Relaxed crystal structures

Sn4P3 (R-3m), relaxed in r2SCAN:
{"group": "R-3m", "cell": {"a": 3.987, "c": 35.57}, "sites": [["P", "3a", 0, 0, 0], ["Sn", "6c", 0, 0, 0.1334], ["Sn", "6c", 0, 0, 0.2898], ["P", "6c", 0, 0, 0.4289]]}

Sn4As3 (R-3m), relaxed in r2SCAN:
{"group": "R-3m", "cell": {"a": 4.111, "c": 36.439}, "sites": [["As", "3a", 0, 0, 0], ["Sn", "6c", 0, 0, 0.1352], ["Sn", "6c", 0, 0, 0.2893], ["As", "6c", 0, 0, 0.4299]]}

Ca2Sn2P3 (R-3m), relaxed in r2SCAN:
{"group": "R-3m", "cell": {"a": 3.995, "c": 37.288}, "sites": [["P", "3a", 0, 0, 0], ["Sn", "6c", 0, 0, 0.1338], ["Ca", "6c", 0, 0, 0.2892], ["P", "6c", 0, 0, 0.4323]]}

CsMg4Sn2 (R-3m), relaxed in r2SCAN:
{"group": "R-3m", "cell": {"a": 4.958, "c": 30.66}, "sites": [["Cs", "3a", 0, 0, 0], ["Mg", "6c", 0, 0, 0.1428], ["Sn", "6c", 0, 0, 0.2388], ["Mg", "6c", 0, 0, 0.4459]]}

CsLi2Mg2Sn2 (R-3m), relaxed in r2SCAN:
{"group": "R-3m", "cell": {"a": 4.925, "c": 30.231}, "sites": [["Cs", "3a", 0, 0, 0], ["Li", "6c", 0, 0, 0.1385], ["Sn", "6c", 0, 0, 0.2343], ["Mg", "6c", 0, 0, 0.4422]]}

BaMg2Cu2Sn2 (R-3m), relaxed in r2SCAN:
{"group": "R-3m", "cell": {"a": 4.653, "c": 26.912}, "sites": [["Ba", "3a", 0, 0, 0], ["Cu", "6c", 0, 0, 0.1489], ["Sn", "6c", 0, 0, 0.2467], ["Mg", "6c", 0, 0, 0.4462]]}

BaMg2Cu2Sn2 (R-3m), relaxed in r2SCAN:
{"group": "R-3m", "cell": {"a": 4.558, "c": 27.677}, "sites": [["Ba", "3a", 0, 0, 0], ["Mg", "6c", 0, 0, 0.1374], ["Sn", "6c", 0, 0, 0.2462], ["Cu", "6c", 0, 0, 0.4379]]}

CsLi2Ga2Sn2 (R-3m), relaxed in r2SCAN:
{"group": "R-3m", "cell": {"a": 4.509, "c": 31.349}, "sites": [["Cs", "3a", 0, 0, 0], ["Li", "6c", 0, 0, 0.1465], ["Sn", "6c", 0, 0, 0.2406], ["Ga", "6c", 0, 0, 0.4564]]}

CsLi2Sn2Ge2 (R-3m), relaxed in r2SCAN:
{"group": "R-3m", "cell": {"a": 4.359, "c": 34.285}, "sites": [["Cs", "3a", 0, 0, 0], ["Li", "6c", 0, 0, 0.1469], ["Sn", "6c", 0, 0, 0.2464], ["Ge", "6c", 0, 0, 0.4572]]}

CsLi2In2Sn2 (R-3m), relaxed in r2SCAN:
{"group": "R-3m", "cell": {"a": 4.784, "c": 31.562}, "sites": [["Cs", "3a", 0, 0, 0], ["Li", "6c", 0, 0, 0.148], ["Sn", "6c", 0, 0, 0.2443], ["In", "6c", 0, 0, 0.4516]]}

CsAg2In2Sn2 (R-3m), relaxed in r2SCAN:
{"group": "R-3m", "cell": {"a": 4.799, "c": 31.43}, "sites": [["Cs", "3a", 0, 0, 0], ["Ag", "6c", 0, 0, 0.1549], ["Sn", "6c", 0, 0, 0.2473], ["In", "6c", 0, 0, 0.4468]]}

CsLi2Tl2Sn2 (R-3m), relaxed in r2SCAN:
{"group": "R-3m", "cell": {"a": 4.851, "c": 31.77}, "sites": [["Cs", "3a", 0, 0, 0], ["Li", "6c", 0, 0, 0.1464], ["Sn", "6c", 0, 0, 0.2451], ["Tl", "6c", 0, 0, 0.451]]}
